Relaxed point defects in Hf2TiC3 (P-3m1)

Each is one defect in a periodic cell, named by the atoms that it adds and removes. Nearby atoms may have rearranged, and its site needn't be the most stable one. Unless it was free, the lattice is the bulk crystal's, which may come from another functional.

One interstitial H atom (C21HHf14Ti7), relaxed in r2SCAN with the lattice free:
43
Lattice="0 0 -7.8558 -6.4506 -5.5864 0 -1.6127 8.3796 0" pbc="T T T"
Ti -3.224 -0.004 -7.855
H -6.449 3.72 -7.712
C -6.447 -1.858 -6.636
C -3.233 -1.859 -6.634
C -4.826 0.932 -6.634
C -1.613 0.916 -6.634
C -6.449 3.72 -6.581
C -3.218 3.715 -6.636
C -1.619 6.512 -6.636
Hf -6.459 -3.722 -5.281
Hf -4.838 -0.93 -5.281
Hf -1.614 -0.939 -5.281
Hf -6.449 1.847 -5.281
Hf -3.219 1.858 -5.281
Hf -4.826 4.657 -5.281
Hf -1.611 4.652 -5.293
C -4.837 -2.8 -3.939
C -6.449 -0.006 -3.936
C -3.224 -0.004 -3.929
C -8.059 2.791 -3.939
C -4.839 2.791 -3.939
C -1.613 2.79 -3.936
C -3.222 5.584 -3.936
Hf -6.453 -1.866 -2.585
Hf -3.223 -1.867 -2.585
Hf -4.838 0.927 -2.585
Hf -1.611 0.928 -2.585
Hf -6.449 3.72 -2.572
Hf -3.222 3.724 -2.585
Hf -1.61 6.51 -2.585
C -6.459 -3.722 -1.239
C -4.836 -0.931 -1.237
C -1.614 -0.936 -1.237
C -6.449 1.847 -1.239
C -3.221 1.856 -1.237
C -4.827 4.657 -1.239
C -1.611 4.652 -1.243
Ti -4.835 -2.688 -0.015
Ti -0.093 -0.057 -0.015
Ti -6.459 0.011 -0.012
Ti -4.742 2.734 -0.015
Ti -1.594 2.791 -0.012
Ti -3.231 5.567 -0.012

One interstitial Ni atom (C36Hf24NiTi12), relaxed in r2SCAN with the lattice free:
73
Lattice="-3.2363 -5.6054 7.898 -6.4726 0 -7.898 3.2363 -5.6054 -7.898" pbc="T T T"
C -3.241 -5.618 -11.879
C -4.851 -2.81 -11.853
Hf -1.617 -4.675 -10.704
Hf -3.233 -7.484 -10.49
Hf -4.86 -4.677 -10.501
C -4.894 -6.569 -9.147
C -1.617 -6.545 -9.145
C -3.236 -3.739 -9.145
Ni -1.617 -4.675 -8.351
Ti -4.903 -8.448 -7.909
Ti -4.849 -2.818 -7.916
Ti -3.509 -5.764 -7.848
Ti 0.273 -5.769 -7.848
C -4.853 -10.28 -6.689
C -6.505 -7.492 -6.664
C -3.268 -7.486 -6.655
C 0.034 -7.494 -6.652
C -4.883 -4.695 -6.652
C 1.644 -4.699 -6.655
C -6.441 -1.894 -6.664
C -3.226 -1.838 -6.655
C -1.617 -4.675 -6.505
Hf -6.486 -9.343 -5.344
Hf -3.225 -9.335 -5.344
Hf 1.641 -6.568 -5.286
Hf -4.885 -6.55 -5.286
Hf -1.62 -6.539 -5.312
Hf -6.471 -3.744 -5.308
Hf -3.23 -3.74 -5.312
Hf 0 -3.745 -5.312
Hf -4.848 -0.952 -5.344
C -4.857 -8.401 -3.981
C -1.621 -8.411 -3.955
C -4.85 -2.802 -3.955
C -6.472 -5.612 -3.949
C -3.244 -5.615 -3.941
C 0.012 -5.614 -3.941
C -8.086 -2.806 -3.949
C -1.617 -2.795 -3.941
Hf -1.611 -10.275 -2.592
Hf -6.478 -7.476 -2.592
Hf -3.233 -7.47 -2.603
Hf -0.015 -7.486 -2.604
Hf -8.089 -4.675 -2.594
Hf -4.852 -4.656 -2.604
Hf -1.617 -4.675 -2.6
Hf -3.229 -1.877 -2.603
Hf 0.017 -1.882 -2.604
C -3.233 -9.345 -1.247
C 0.004 -9.347 -1.249
C -8.089 -6.54 -1.249
C -4.855 -6.495 -1.249
C -1.618 -6.538 -1.243
C -6.473 -3.742 -1.249
C -3.229 -3.742 -1.243
C -0.002 -3.745 -1.243
C -1.573 -0.96 -1.249
Ti -1.629 -8.409 -0.018
Ti -4.85 -8.096 0.05
Ti -9.65 -5.634 -0.011
Ti -0.058 -5.628 -0.007
Ti -6.478 -5.547 -0.011
Ti -3.221 -5.548 -0.007
Ti -4.844 -2.796 -0.018
Ti -1.57 -2.849 -0.007
C -3.237 -7.441 1.246
C -1.617 -4.675 1.232
C -4.849 -4.638 1.234
Hf -4.842 -6.512 2.612
Hf -1.62 -6.541 2.59
Hf -3.232 -3.739 2.59
C -6.46 -5.61 3.917
C -3.237 -5.607 3.949

One interstitial B atom (BC36Hf24Ti12), relaxed in r2SCAN with the lattice free:
73
Lattice="-3.2641 -5.6009 7.8831 -6.4458 -0.0049 -7.8527 3.2365 -5.563 -7.8675" pbc="T T T"
C -3.213 -5.577 -11.766
C -4.837 -2.784 -11.759
Hf -3.175 -7.422 -10.468
Hf -4.839 -4.642 -10.399
Hf -1.592 -4.639 -10.42
C -4.795 -6.484 -9.093
C -1.574 -6.487 -9.088
C -3.21 -3.71 -9.064
Ti -4.462 -8.157 -7.929
Ti -1.635 -2.769 -7.851
Ti -6.45 -5.579 -7.849
Ti 0.01 -5.571 -7.838
Ti -3.16 -5.509 -7.846
Ti -4.833 -2.8 -7.843
B -6.183 -9.148 -7.405
C -4.984 -10.103 -6.692
C -6.412 -7.627 -6.698
C 0.001 -7.452 -6.607
C -3.165 -7.411 -6.585
C -4.847 -4.664 -6.603
C 1.557 -4.677 -6.591
C -1.619 -4.643 -6.606
C -6.458 -1.884 -6.605
C -3.23 -1.839 -6.611
Hf -3.235 -9.29 -5.254
Hf -4.836 -6.523 -5.26
Hf 1.604 -6.515 -5.261
Hf -6.457 -3.758 -5.262
Hf -3.227 -3.719 -5.267
Hf -0.013 -3.718 -5.262
Hf -4.846 -0.94 -5.275
Hf -1.595 -6.5 -5.244
Hf -6.524 -9.338 -5.124
C -3.246 -11.146 -3.911
C -4.862 -8.379 -3.893
C -1.622 -8.379 -3.894
C -6.47 -5.605 -3.911
C -3.239 -5.591 -3.918
C -0.001 -5.589 -3.892
C -8.076 -2.816 -3.887
C -4.836 -2.783 -3.931
C -1.618 -2.79 -3.914
Hf -3.251 -7.44 -2.56
Hf -4.833 -4.665 -2.565
Hf -1.618 -4.657 -2.557
Hf -3.222 -1.865 -2.565
Hf -0.007 -1.867 -2.572
Hf -1.642 -10.237 -2.547
Hf -6.477 -7.446 -2.533
Hf 0.001 -7.43 -2.543
Hf -8.068 -4.671 -2.532
C -3.259 -9.294 -1.203
C -8.104 -6.546 -1.191
C -4.879 -6.507 -1.2
C -1.645 -6.518 -1.204
C -6.419 -3.724 -1.233
C -3.229 -3.724 -1.212
C -0.005 -3.746 -1.212
C -1.61 -0.944 -1.224
C 0.002 -9.296 -1.093
Ti -1.821 -8.346 0.021
Ti -6.45 -5.59 0.011
Ti -3.248 -5.583 0.029
Ti -4.753 -2.788 0.027
Ti -1.626 -2.837 0.024
Ti -0.068 -0.177 0.004
C -3.265 -7.446 1.268
C -4.864 -4.666 1.264
C -1.62 -4.68 1.255
Hf -4.888 -6.515 2.608
Hf -1.655 -6.528 2.614
Hf -3.241 -3.738 2.625
C -3.239 -5.599 3.968

One interstitial He atom (C36HeHf24Ti12), relaxed in r2SCAN with the lattice free:
73
Lattice="-3.2282 -5.5912 7.86 -6.4562 -0.0001 -7.86 3.228 -5.5911 -7.86" pbc="T T T"
C -3.22 -5.583 -11.796
Hf -4.84 -4.659 -10.457
Hf -3.229 -7.445 -10.438
Hf -1.616 -4.639 -10.438
C -4.841 -6.517 -9.106
C -1.613 -6.508 -9.093
C -3.242 -3.726 -9.103
Ti -1.593 -8.359 -7.87
Ti -3.226 -5.6 -7.87
Ti -0.019 -5.565 -7.87
Ti -4.844 -2.9 -7.91
Ti -4.843 -8.371 -7.847
He -4.84 -0.917 -7.089
C -4.842 -10.11 -6.617
C -6.456 -7.427 -6.639
C -3.226 -7.426 -6.638
C -0.011 -7.446 -6.638
C -4.84 -4.654 -6.647
C -1.601 -4.651 -6.638
C 1.607 -4.64 -6.647
C -6.563 -1.913 -6.617
C -3.117 -1.911 -6.617
Hf -6.45 -9.297 -5.296
Hf -3.234 -9.296 -5.3
Hf -4.841 -6.501 -5.288
Hf -1.613 -6.508 -5.293
Hf 1.613 -6.519 -5.3
Hf -6.463 -3.712 -5.296
Hf -3.216 -3.709 -5.3
Hf 0.008 -3.715 -5.288
Hf -4.84 -0.917 -5.233
C -3.235 -11.169 -3.936
C -4.842 -8.364 -3.928
C -1.614 -8.371 -3.94
C 1.609 -8.377 -3.928
C -6.452 -5.575 -3.944
C -3.225 -5.576 -3.94
C 0.001 -5.577 -3.94
C -4.838 -2.772 -3.936
C -1.605 -2.784 -3.928
Hf -1.626 -10.229 -2.597
Hf -6.462 -7.437 -2.584
Hf -3.23 -7.438 -2.587
Hf 0.002 -7.443 -2.587
Hf -8.068 -4.652 -2.584
Hf -4.829 -4.636 -2.597
Hf -1.61 -4.642 -2.587
Hf -3.221 -1.848 -2.578
Hf 0.007 -1.844 -2.585
C -8.069 -6.508 -1.301
C -3.234 -9.299 -1.246
C -0.019 -9.309 -1.242
C -4.835 -6.487 -1.242
C -1.613 -6.508 -1.237
C -6.435 -3.719 -1.243
C -3.219 -3.708 -1.246
C 0.017 -3.728 -1.241
C -1.617 -0.897 -1.243
Ti -0.101 -11.106 -0.05
Ti -4.839 -8.37 0.013
Ti -1.631 -8.359 -0.012
Ti -3.207 -5.567 -0.012
Ti 0 -5.598 -0.012
Ti -6.351 -5.519 -0.05
Ti -1.613 -2.784 0.013
C -3.214 -7.445 1.221
C -1.623 -4.652 1.221
C -4.833 -4.639 1.213
Hf -4.837 -6.515 2.564
Hf -1.613 -6.508 2.564
Hf -3.232 -3.716 2.572
C -1.613 -8.375 3.915
C -3.229 -5.574 3.916

One interstitial O atom (C36Hf24OTi12), relaxed in r2SCAN with the lattice free:
73
Lattice="-3.2328 -5.5791 7.8571 -6.4709 -0.0185 -7.8724 3.2338 -5.6178 -7.8842" pbc="T T T"
C -3.24 -5.637 -11.821
Hf -3.234 -7.512 -10.482
Hf -4.884 -4.741 -10.507
Hf -1.583 -4.739 -10.51
C -3.238 -3.978 -9.241
C -4.851 -6.586 -9.132
C -1.619 -6.587 -9.128
O -3.233 -2.807 -8.567
Ti -4.856 -8.43 -7.898
Ti -3.232 -5.739 -7.897
Ti 0.016 -5.627 -7.884
Ti -5.067 -2.804 -7.843
C -4.847 -10.265 -6.663
C -6.468 -7.48 -6.657
C -3.233 -7.479 -6.661
C 0 -7.48 -6.656
C -4.865 -4.668 -6.667
C -1.606 -4.666 -6.671
C 1.628 -4.687 -6.648
C -6.494 -1.882 -6.631
C -3.229 -1.783 -6.499
Hf -6.464 -9.347 -5.328
Hf -3.23 -9.34 -5.304
Hf 1.613 -6.552 -5.316
Hf -4.852 -6.543 -5.312
Hf -1.62 -6.546 -5.314
Hf -6.483 -3.758 -5.281
Hf 0.013 -3.754 -5.285
Hf -3.234 -3.728 -5.321
Hf -4.85 -0.95 -5.299
C -3.218 -11.196 -3.953
C -4.851 -8.408 -3.967
C -1.615 -8.405 -3.964
C -3.233 -5.607 -3.96
C -0.015 -5.611 -3.961
C 1.619 -2.813 -3.95
C -6.465 -5.614 -3.946
C -4.855 -2.814 -3.943
C -1.612 -2.811 -3.942
Hf -1.612 -10.275 -2.612
Hf -6.467 -7.475 -2.631
Hf -3.225 -7.46 -2.604
Hf -0.002 -7.482 -2.597
Hf -8.088 -4.683 -2.586
Hf -4.848 -4.681 -2.598
Hf -1.623 -4.673 -2.606
Hf -3.231 -1.884 -2.583
Hf -0.007 -1.867 -2.587
C 0.001 -9.33 -1.254
C -8.155 -6.503 -1.254
C -4.781 -6.498 -1.251
C -1.601 -6.53 -1.256
C -3.209 -9.329 -1.248
C -6.468 -3.748 -1.237
C -3.229 -3.731 -1.241
C -0.022 -3.738 -1.235
C -1.632 -0.932 -1.239
Ti -0.009 -11.189 -0.039
Ti -4.634 -8.382 0.018
Ti -1.575 -8.401 -0.025
Ti -3.22 -5.586 -0.025
Ti -0.017 -5.606 -0.011
Ti -6.458 -5.546 0.021
Ti -4.846 -2.814 -0.013
Ti -1.66 -2.808 -0.01
C -3.205 -7.458 1.226
C -1.625 -4.668 1.225
C -4.855 -4.648 1.219
Hf -4.844 -6.522 2.567
Hf -1.613 -6.525 2.565
Hf -3.234 -3.726 2.575
C -3.227 -5.586 3.927
C -1.617 -2.797 3.923

One interstitial N atom (C36Hf24NTi12), relaxed in r2SCAN with the lattice free:
73
Lattice="-3.2849 -5.6045 7.8723 -6.4475 -0.0144 -7.8324 3.2364 -5.5492 -7.853" pbc="T T T"
C -4.847 -8.367 -11.712
C -3.206 -5.554 -11.75
Hf -3.208 -7.41 -10.379
Hf -4.833 -4.616 -10.352
Hf -1.598 -4.628 -10.403
C -4.83 -6.502 -9.015
C -1.61 -6.475 -9.04
C -3.225 -3.681 -9.031
Ti -1.608 -8.354 -7.812
Ti -4.754 -8.213 -7.796
Ti -6.466 -5.593 -7.783
Ti -0.103 -5.586 -7.806
Ti -3.221 -5.539 -7.801
Ti -4.849 -2.807 -7.765
Ti -1.594 -2.786 -7.81
Ti 2.811 -5.794 -7.734
N -4.888 -10.235 -6.751
C -6.45 -7.451 -6.557
C -3.24 -7.43 -6.556
C -0.035 -7.44 -6.562
C -4.842 -4.629 -6.569
C -1.617 -4.643 -6.566
C -3.203 -1.841 -6.577
C 1.573 -4.644 -6.537
C -6.505 -1.907 -6.531
Hf -6.521 -9.303 -5.206
Hf -3.216 -9.281 -5.212
Hf -4.847 -6.51 -5.215
Hf -1.626 -6.502 -5.219
Hf 1.568 -6.508 -5.184
Hf -6.456 -3.749 -5.227
Hf -3.226 -3.718 -5.229
Hf -0.012 -3.705 -5.221
Hf -4.843 -0.968 -5.229
C -3.269 -11.148 -3.889
C -4.881 -8.378 -3.879
C -1.632 -8.391 -3.863
C -6.466 -5.6 -3.871
C -3.228 -5.581 -3.872
C -4.847 -2.782 -3.904
C -1.601 -2.78 -3.866
C -8.093 -8.38 -3.837
C -0.009 -5.591 -3.847
Hf -8.016 -4.637 -2.596
Hf -1.653 -10.25 -2.519
Hf -6.449 -7.45 -2.523
Hf -3.223 -7.457 -2.504
Hf 0.006 -7.41 -2.527
Hf -4.825 -4.656 -2.532
Hf -1.618 -4.653 -2.522
Hf -3.244 -1.876 -2.549
Hf -0.014 -1.85 -2.539
C -3.259 -9.305 -1.17
C -4.855 -6.525 -1.171
C -1.614 -6.542 -1.177
C -6.371 -3.684 -1.201
C -3.229 -3.735 -1.186
C 0.005 -3.705 -1.189
C -1.704 -0.979 -1.21
C 0.127 -9.505 -1.007
C -8.206 -6.298 -0.978
C -8.501 -4.909 -0.329
Ti -6.296 -5.601 0.045
Ti -1.678 -8.384 0.094
Ti -3.218 -5.602 0.059
Ti -1.695 -2.873 0.053
C -3.241 -7.469 1.29
C -4.861 -4.686 1.291
C -1.638 -4.669 1.273
Hf -4.874 -6.536 2.639
Hf -1.642 -6.523 2.627
Hf -3.253 -3.742 2.633
C -3.249 -5.595 3.989

One interstitial F atom (C36FHf24Ti12), relaxed in r2SCAN with the lattice free:
73
Lattice="-3.2791 -5.6061 7.8626 -6.4313 -0.0353 -7.8356 3.2441 -5.6161 -7.8841" pbc="T T T"
C -3.172 -5.632 -11.792
C -4.766 -2.873 -11.765
Hf -3.175 -7.535 -10.478
Hf -4.829 -4.812 -10.504
Hf -1.466 -4.745 -10.543
F -2.91 -3.61 -9.288
C -4.816 -6.733 -9.156
C -1.597 -6.552 -9.135
C -5.094 -4.46 -8.24
Ti -4.826 -8.488 -7.908
Ti -3.226 -5.847 -7.878
Ti 0 -5.614 -7.906
Ti -4.867 -2.484 -7.753
C -4.871 -4.671 -6.814
C -4.829 -10.302 -6.652
C -3.215 -7.498 -6.677
C 0.037 -7.504 -6.674
C -1.589 -4.696 -6.701
C 1.653 -4.686 -6.669
C -3.175 -1.873 -6.652
C -6.481 -7.544 -6.632
C -6.419 -1.858 -6.608
Hf -6.447 -9.388 -5.292
Hf -3.206 -9.375 -5.338
Hf -4.833 -6.591 -5.323
Hf -1.59 -6.572 -5.319
Hf 1.62 -6.554 -5.345
Hf 0.036 -3.764 -5.305
Hf -6.46 -3.748 -5.285
Hf -3.171 -3.747 -5.347
Hf -4.797 -0.925 -5.264
C -4.836 -8.424 -3.97
C -1.607 -8.439 -3.987
C -6.43 -5.639 -3.961
C -3.201 -5.618 -3.987
C 0.033 -5.62 -3.959
C -8.043 -2.854 -3.956
C -4.81 -2.843 -3.969
C -1.574 -2.836 -3.946
Hf -6.424 -7.401 -2.674
Hf -1.595 -10.308 -2.616
Hf -3.211 -7.502 -2.627
Hf 0.004 -7.526 -2.63
Hf -8.055 -4.694 -2.592
Hf -4.811 -4.678 -2.629
Hf -1.606 -4.72 -2.622
Hf -3.169 -1.907 -2.597
Hf 0.056 -1.872 -2.602
C -3.238 -9.362 -1.277
C -0.007 -9.386 -1.285
C -8.04 -6.557 -1.26
C -4.813 -6.571 -1.262
C -1.633 -6.58 -1.285
C -6.428 -3.785 -1.255
C -3.206 -3.754 -1.256
C -1.589 -0.968 -1.26
C 0.152 -3.813 -1.119
Ti -0.05 -11.149 -0.035
Ti -1.618 -8.463 -0.03
Ti -4.686 -8.331 0.027
Ti -0.198 -5.811 -0.008
Ti -6.432 -5.597 -0.023
Ti -3.244 -5.603 -0.032
Ti -4.816 -2.866 -0.029
Ti -1.654 -2.779 -0.012
C -3.248 -7.511 1.21
C -4.839 -4.684 1.211
C -1.634 -4.717 1.207
Hf -1.643 -6.552 2.556
Hf -4.837 -6.548 2.571
Hf -3.235 -3.75 2.552
C -6.465 -5.627 3.916
C -3.239 -5.638 3.917

One interstitial Cl atom (C36ClHf24Ti12), relaxed in r2SCAN with the lattice free:
73
Lattice="-3.1962 -5.6116 7.8801 -6.5172 0.0256 -7.9131 3.2427 -5.6408 -7.8817" pbc="T T T"
C -3.252 -5.661 -11.878
Hf -5.002 -4.792 -10.613
Hf -1.528 -4.815 -10.623
Hf -3.265 -7.531 -10.526
C -4.869 -6.586 -9.179
C -1.644 -6.627 -9.169
Cl -3.257 -3.781 -9.083
Ti -4.917 -8.45 -7.937
Ti 0.019 -5.747 -7.923
Ti 3.163 -5.65 -7.918
Ti -6.479 -5.647 -7.934
Ti -5.193 -2.746 -7.9
Ti -3.226 -5.916 -7.848
Ti -1.221 -3.097 -7.788
C -3.176 -1.887 -6.846
C -4.891 -10.293 -6.682
C 0.009 -7.566 -6.677
C -6.489 -7.519 -6.704
C -3.249 -7.548 -6.672
C -1.596 -4.796 -6.661
C 1.641 -4.766 -6.665
C -4.897 -4.71 -6.701
C -6.539 -1.885 -6.694
Hf -6.513 -3.765 -5.351
Hf -6.483 -9.395 -5.346
Hf -3.221 -9.41 -5.349
Hf -4.871 -6.592 -5.342
Hf -1.613 -6.636 -5.316
Hf 1.605 -6.629 -5.336
Hf -3.246 -3.834 -5.349
Hf 0.025 -3.83 -5.283
Hf -4.924 -0.939 -5.34
C -4.872 -8.461 -3.955
C -1.625 -8.48 -3.962
C -3.259 -5.662 -3.964
C -0.009 -5.688 -3.966
C -6.49 -5.632 -4.001
C -4.867 -2.851 -4.018
C -1.638 -2.857 -3.993
C -3.259 -0.064 -4.02
C 1.62 -2.873 -3.946
Hf -6.555 -7.395 -2.784
Hf -8.154 -4.664 -2.676
Hf -4.879 -4.661 -2.654
Hf -3.241 -1.934 -2.651
Hf -1.573 -10.37 -2.63
Hf -3.207 -7.572 -2.636
Hf 0 -7.561 -2.611
Hf -1.653 -4.746 -2.615
Hf -0.04 -1.919 -2.623
C -3.179 -9.47 -1.31
C 0.008 -9.415 -1.276
C -1.615 -6.597 -1.269
C -8.154 -6.544 -1.316
C -3.25 -3.805 -1.274
C 0.01 -3.782 -1.264
C -6.516 -3.735 -1.325
C -1.651 -0.988 -1.283
C -4.955 -6.678 -1.149
Ti -6.708 -5.357 -0.094
Ti -1.503 -8.481 -0.017
C -5.583 -7.045 0.013
Ti -3.131 -5.62 -0.006
Ti -4.84 -2.871 -0.04
Ti -1.684 -2.846 -0.036
C -3.138 -7.59 1.236
C -4.867 -4.665 1.207
C -1.622 -4.739 1.198
Hf -1.586 -6.591 2.531
Hf -3.232 -3.78 2.549
Hf -4.784 -6.575 2.553
C -3.228 -5.665 3.888
C -1.612 -2.853 3.901
